Relaxed surfaces of SrCa2Al6C6 (Pnma)

Miller indices refer to the conventional cell with roughly a = 8.2 Å, b = 10.4 Å, c = 9.2 Å. A slab's termination, or an adsorbate's site, needn't be the most stable one. Unless it was free, the lattice is the bulk crystal's, which may come from another functional.

A (001) slab (24 Al, 24 C, 8 Ca and 4 Sr atoms), relaxed in r2SCAN with the first 30 atoms held:
60
Lattice="8.4284 0 0 0 10.3477 0 0 0 22.9321" pbc="T T F"
C 2.924 7.761 9.524
C 2.928 0.852 9.6
C 2.928 4.322 9.6
Al 0.847 7.761 9.717
Al 0.866 0.845 9.77
Al 0.866 4.329 9.77
Al 3.845 6.028 10.216
Al 3.845 9.494 10.216
Al 3.872 2.587 10.26
C 0.078 2.587 10.618
C 0.081 6.031 10.62
C 0.081 9.49 10.62
Ca 6.423 0.866 10.765
Ca 6.423 4.308 10.765
Sr 6.353 7.761 10.779
Ca 2.208 0.866 12.167
Ca 2.208 4.308 12.167
Sr 2.138 7.761 12.153
C 4.293 2.587 12.314
C 4.295 6.031 12.313
C 4.295 9.49 12.313
Al 8.086 2.587 12.672
Al 8.059 6.028 12.716
Al 8.059 9.494 12.716
Al 5.08 0.845 13.162
Al 5.08 4.329 13.162
Al 5.062 7.761 13.215
C 7.142 0.852 13.332
C 7.142 4.322 13.332
C 7.138 7.761 13.408
Sr 1.808 2.587 7.265
Ca 1.797 6.048 7.581
Ca 1.797 9.473 7.581
C 0.017 0.851 7.935
C 0.017 4.323 7.935
C 0.007 7.761 7.91
Al 4.602 0.878 8.447
Al 4.602 4.296 8.447
Al 7.465 6.031 8.35
Al 4.593 7.761 8.384
Al 7.465 9.491 8.35
Al 7.51 2.587 8.454
C 5.463 6.029 8.785
C 5.463 9.493 8.785
C 5.494 2.587 8.877
C 1.28 2.587 14.055
C 1.249 6.029 14.147
C 1.249 9.493 14.147
Al 0.388 0.878 14.485
Al 3.296 2.587 14.478
Al 0.388 4.296 14.485
Al 0.378 7.761 14.548
Al 3.25 6.031 14.582
Al 3.25 9.491 14.582
C 4.231 0.851 14.997
C 4.231 4.323 14.997
C 4.221 7.761 15.022
Ca 6.012 6.048 15.351
Ca 6.012 9.473 15.351
Sr 6.022 2.587 15.667

A (001) slab (24 Al, 24 C, 8 Ca and 4 Sr atoms), relaxed in r2SCAN with the first 30 atoms held:
60
Lattice="8.4284 0 0 0 10.3477 0 0 0 22.9321" pbc="T T F"
Sr 1.808 2.587 6.015
Ca 1.797 6.048 6.331
Ca 1.797 9.473 6.331
C 0.017 0.851 6.685
C 0.017 4.323 6.685
C 0.007 7.761 6.66
Al 7.465 6.031 7.1
Al 4.593 7.761 7.134
Al 7.465 9.491 7.1
Al 4.602 0.878 7.197
Al 7.51 2.587 7.204
Al 4.602 4.296 7.197
C 5.463 6.029 7.535
C 5.463 9.493 7.535
C 5.494 2.587 7.627
C 2.924 7.761 8.274
C 2.928 0.852 8.35
C 2.928 4.322 8.35
Al 0.866 0.845 8.52
Al 0.866 4.329 8.52
Al 0.847 7.761 8.467
Al 3.872 2.587 9.01
Al 3.845 6.028 8.966
Al 3.845 9.494 8.966
C 0.078 2.587 9.368
C 0.081 6.031 9.37
C 0.081 9.49 9.37
Ca 6.423 0.866 9.515
Ca 6.423 4.308 9.515
Sr 6.353 7.761 9.529
C 4.393 2.587 10.944
C 4.443 6.016 10.898
C 4.443 9.506 10.898
Ca 2.378 0.872 10.963
Ca 2.378 4.302 10.963
Sr 2.268 7.761 10.954
Al 8.027 2.587 11.393
Al 8.031 6.022 11.419
Al 8.031 9.499 11.419
Al 5.05 0.881 11.911
Al 5.05 4.292 11.911
Al 4.994 7.761 11.915
C 7.148 0.863 12.169
C 7.148 4.311 12.169
C 7.14 7.761 12.21
C 1.3 2.587 12.811
C 1.269 6.03 12.907
C 1.269 9.491 12.907
Al 0.422 0.878 13.21
Al 0.422 4.296 13.21
Al 0.399 7.761 13.273
Al 3.239 2.587 13.387
Al 3.203 6.029 13.49
Al 3.203 9.492 13.49
C 4.197 0.854 13.74
C 4.197 4.32 13.74
C 4.184 7.761 13.736
Ca 6.063 6.054 13.978
Ca 6.063 9.468 13.978
Sr 6.076 2.587 14.359

A (001) slab with H added as an adsorbate (24 Al, 24 C, 8 Ca, 1 H and 4 Sr atoms, net moment 1 μB), relaxed in r2SCAN with the first 30 atoms held:
61
Lattice="8.4284 0 0 0 10.3477 0 0 0 22.9321" pbc="T T F"
Sr 1.808 2.587 6.015
Ca 1.797 6.048 6.331
Ca 1.797 9.473 6.331
C 0.017 0.851 6.685
C 0.017 4.323 6.685
C 0.007 7.761 6.66
Al 7.465 6.031 7.1
Al 4.593 7.761 7.134
Al 7.465 9.491 7.1
Al 4.602 0.878 7.197
Al 7.51 2.587 7.204
Al 4.602 4.296 7.197
C 5.463 6.029 7.535
C 5.463 9.493 7.535
C 5.494 2.587 7.627
C 2.924 7.761 8.274
C 2.928 0.852 8.35
C 2.928 4.322 8.35
Al 0.866 0.845 8.52
Al 0.866 4.329 8.52
Al 0.847 7.761 8.467
Al 3.872 2.587 9.01
Al 3.845 6.028 8.966
Al 3.845 9.494 8.966
C 0.078 2.587 9.368
C 0.081 6.031 9.37
C 0.081 9.49 9.37
Ca 6.423 0.866 9.515
Ca 6.423 4.308 9.515
Sr 6.353 7.761 9.529
Ca 2.36 0.891 10.935
C 4.407 2.587 10.926
Ca 2.36 4.283 10.935
Sr 2.219 7.761 10.937
C 4.376 6.024 10.967
C 4.376 9.497 10.966
Al 8.021 2.587 11.392
Al 8.055 6.039 11.408
Al 8.054 9.482 11.408
Al 5.055 0.909 11.919
Al 5.055 4.264 11.919
Al 5.032 7.761 11.912
C 7.15 0.86 12.162
C 7.151 4.314 12.162
C 7.132 7.761 12.174
C 1.306 2.587 12.803
C 1.265 6.032 12.84
C 1.264 9.489 12.84
Al 0.437 0.873 13.191
Al 0.437 4.301 13.191
Al 3.211 5.957 13.326
Al 3.21 9.565 13.329
Al 3.235 2.587 13.403
Al 0.37 7.76 13.367
C 4.212 0.866 13.744
C 4.213 4.307 13.744
C 4.13 7.761 13.708
Ca 6.18 6.034 13.925
Ca 6.178 9.488 13.925
Sr 6.062 2.588 14.424
H 4.375 7.757 14.79

A (001) slab with H added as an adsorbate (24 Al, 24 C, 8 Ca, 1 H and 4 Sr atoms, net moment 0.4 μB), relaxed in r2SCAN with the first 30 atoms held:
61
Lattice="8.4284 0 0 0 10.3477 0 0 0 22.9321" pbc="T T F"
Sr 1.808 2.587 6.015
Ca 1.797 6.048 6.331
Ca 1.797 9.473 6.331
C 0.017 0.851 6.685
C 0.017 4.323 6.685
C 0.007 7.761 6.66
Al 7.465 6.031 7.1
Al 4.593 7.761 7.134
Al 7.465 9.491 7.1
Al 4.602 0.878 7.197
Al 7.51 2.587 7.204
Al 4.602 4.296 7.197
C 5.463 6.029 7.535
C 5.463 9.493 7.535
C 5.494 2.587 7.627
C 2.924 7.761 8.274
C 2.928 0.852 8.35
C 2.928 4.322 8.35
Al 0.866 0.845 8.52
Al 0.866 4.329 8.52
Al 0.847 7.761 8.467
Al 3.872 2.587 9.01
Al 3.845 6.028 8.966
Al 3.845 9.494 8.966
C 0.078 2.587 9.368
C 0.081 6.031 9.37
C 0.081 9.49 9.37
Ca 6.423 0.866 9.515
Ca 6.423 4.308 9.515
Sr 6.353 7.761 9.529
C 4.399 2.581 10.922
C 4.448 6.018 10.875
C 4.461 9.502 10.886
Ca 2.382 0.889 10.989
Ca 2.345 4.3 11.046
Sr 2.277 7.752 10.962
Al 8.031 2.624 11.417
Al 8.038 5.989 11.434
Al 8.024 9.497 11.437
Al 5.055 0.892 11.926
Al 5.056 4.29 11.903
Al 5.011 7.737 11.936
C 7.123 4.312 12.104
C 7.144 0.865 12.165
C 7.133 7.754 12.211
C 1.264 2.61 12.847
C 1.252 6.017 12.881
C 1.256 9.49 12.897
Al 0.422 0.886 13.208
Al 0.405 7.745 13.256
Al 3.198 2.586 13.449
Al 0.318 4.316 13.382
Al 3.173 6.026 13.511
Al 3.181 9.489 13.502
C 4.174 0.849 13.733
C 4.172 4.318 13.716
C 4.166 7.756 13.733
Ca 6.107 5.976 14.025
Ca 6.036 9.464 13.995
Sr 6.128 2.639 14.339
H 7.887 4.396 14.908

A (001) slab with H added as an adsorbate (24 Al, 24 C, 8 Ca, 1 H and 4 Sr atoms, net moment 0.4 μB), relaxed in r2SCAN with the first 30 atoms held:
61
Lattice="8.4284 0 0 0 10.3477 0 0 0 22.9321" pbc="T T F"
Sr 1.808 2.587 6.015
Ca 1.797 6.048 6.331
Ca 1.797 9.473 6.331
C 0.017 0.851 6.685
C 0.017 4.323 6.685
C 0.007 7.761 6.66
Al 7.465 6.031 7.1
Al 4.593 7.761 7.134
Al 7.465 9.491 7.1
Al 4.602 0.878 7.197
Al 7.51 2.587 7.204
Al 4.602 4.296 7.197
C 5.463 6.029 7.535
C 5.463 9.493 7.535
C 5.494 2.587 7.627
C 2.924 7.761 8.274
C 2.928 0.852 8.35
C 2.928 4.322 8.35
Al 0.866 0.845 8.52
Al 0.866 4.329 8.52
Al 0.847 7.761 8.467
Al 3.872 2.587 9.01
Al 3.845 6.028 8.966
Al 3.845 9.494 8.966
C 0.078 2.587 9.368
C 0.081 6.031 9.37
C 0.081 9.49 9.37
Ca 6.423 0.866 9.515
Ca 6.423 4.308 9.515
Sr 6.353 7.761 9.529
C 4.409 2.587 10.939
C 4.452 6.013 10.876
C 4.451 9.509 10.877
Ca 2.389 0.861 10.986
Ca 2.389 4.313 10.986
Sr 2.25 7.761 11.016
Al 8.03 2.587 11.407
Al 8.028 6.055 11.441
Al 8.029 9.467 11.441
Al 5.069 0.864 11.932
Al 5.069 4.311 11.933
Al 5.016 7.761 11.915
C 7.122 7.761 12.142
C 7.152 0.859 12.164
C 7.152 4.314 12.164
C 1.299 2.587 12.806
C 1.248 6.045 12.923
C 1.248 9.476 12.923
Al 0.431 0.868 13.204
Al 0.431 4.306 13.205
Al 3.232 2.587 13.401
Al 0.297 7.761 13.428
Al 3.181 6.033 13.527
Al 3.181 9.488 13.526
C 4.19 0.849 13.74
C 4.191 4.324 13.741
C 4.174 7.76 13.722
Ca 6.113 6.126 14.033
Ca 6.115 9.397 14.033
Sr 6.07 2.587 14.365
H 7.797 7.762 14.923

A (001) slab (24 Al, 24 C, 8 Ca and 4 Sr atoms), relaxed in HSE06+D4 with the first 30 atoms held:
60
Lattice="8.4284 0 0 0 10.3477 0 0 0 22.9321" pbc="T T F"
Sr 1.808 2.587 6.015
Ca 1.797 6.048 6.331
Ca 1.797 9.473 6.331
C 0.017 0.851 6.685
C 0.017 4.323 6.685
C 0.007 7.761 6.66
Al 7.465 6.031 7.1
Al 4.593 7.761 7.134
Al 7.465 9.491 7.1
Al 4.602 0.878 7.197
Al 7.51 2.587 7.204
Al 4.602 4.296 7.197
C 5.463 6.029 7.535
C 5.463 9.493 7.535
C 5.494 2.587 7.627
C 2.924 7.761 8.274
C 2.928 0.852 8.35
C 2.928 4.322 8.35
Al 0.866 0.845 8.52
Al 0.866 4.329 8.52
Al 0.847 7.761 8.467
Al 3.872 2.587 9.01
Al 3.845 6.028 8.966
Al 3.845 9.494 8.966
C 0.078 2.587 9.368
C 0.081 6.031 9.37
C 0.081 9.49 9.37
Ca 6.423 0.866 9.515
Ca 6.423 4.308 9.515
Sr 6.353 7.761 9.529
Ca 2.371 0.871 10.933
C 4.385 2.587 10.932
Ca 2.371 4.303 10.933
C 4.434 6.017 10.886
Sr 2.264 7.761 10.922
C 4.434 9.505 10.886
Al 8.024 2.587 11.365
Al 8.029 6.024 11.386
Al 8.029 9.498 11.386
Al 5.036 0.881 11.88
Al 5.036 4.293 11.88
Al 4.976 7.761 11.881
C 7.143 0.863 12.146
C 7.143 4.311 12.146
C 7.134 7.761 12.187
C 1.291 2.587 12.781
C 1.261 6.031 12.868
C 1.261 9.491 12.868
Al 0.425 0.876 13.155
Al 0.425 4.298 13.155
Al 0.402 7.761 13.214
Al 3.235 2.587 13.337
Al 3.2 6.029 13.428
Al 3.2 9.493 13.428
C 4.186 0.854 13.699
C 4.186 4.32 13.699
C 4.171 7.761 13.695
Ca 6.043 6.054 13.908
Ca 6.043 9.468 13.908
Sr 6.063 2.587 14.267

A (001) slab with H added as an adsorbate (24 Al, 24 C, 8 Ca, 1 H and 4 Sr atoms, net moment 1 μB), relaxed in HSE06+D4 with the first 30 atoms held:
61
Lattice="8.4284 0 0 0 10.3477 0 0 0 22.9321" pbc="T T F"
Sr 1.808 2.587 6.015
Ca 1.797 6.048 6.331
Ca 1.797 9.473 6.331
C 0.017 0.851 6.685
C 0.017 4.323 6.685
C 0.007 7.761 6.66
Al 7.465 6.031 7.1
Al 4.593 7.761 7.134
Al 7.465 9.491 7.1
Al 4.602 0.878 7.197
Al 7.51 2.587 7.204
Al 4.602 4.296 7.197
C 5.463 6.029 7.535
C 5.463 9.493 7.535
C 5.494 2.587 7.627
C 2.924 7.761 8.274
C 2.928 0.852 8.35
C 2.928 4.322 8.35
Al 0.866 0.845 8.52
Al 0.866 4.329 8.52
Al 0.847 7.761 8.467
Al 3.872 2.587 9.01
Al 3.845 6.028 8.966
Al 3.845 9.494 8.966
C 0.078 2.587 9.368
C 0.081 6.031 9.37
C 0.081 9.49 9.37
Ca 6.423 0.866 9.515
Ca 6.423 4.308 9.515
Sr 6.353 7.761 9.529
Ca 2.356 0.893 10.908
C 4.408 2.587 10.909
Ca 2.356 4.281 10.909
Sr 2.213 7.759 10.914
C 4.363 6.025 10.956
C 4.36 9.497 10.96
Al 8.019 2.587 11.369
Al 8.056 6.042 11.379
Al 8.057 9.48 11.378
Al 5.05 0.913 11.89
Al 5.049 4.262 11.89
Al 5.022 7.76 11.882
C 7.147 0.859 12.142
C 7.147 4.315 12.142
C 7.126 7.761 12.14
C 1.296 2.587 12.778
C 1.262 6.034 12.797
C 1.264 9.487 12.796
Al 0.442 0.867 13.143
Al 0.441 4.307 13.143
Al 3.216 5.955 13.247
Al 3.22 9.565 13.239
Al 0.367 7.761 13.325
Al 3.229 2.587 13.36
C 4.202 0.866 13.702
C 4.201 4.307 13.703
C 4.123 7.76 13.66
Ca 6.158 6.043 13.876
Ca 6.161 9.48 13.874
Sr 6.051 2.587 14.332
H 4.24 7.773 14.759
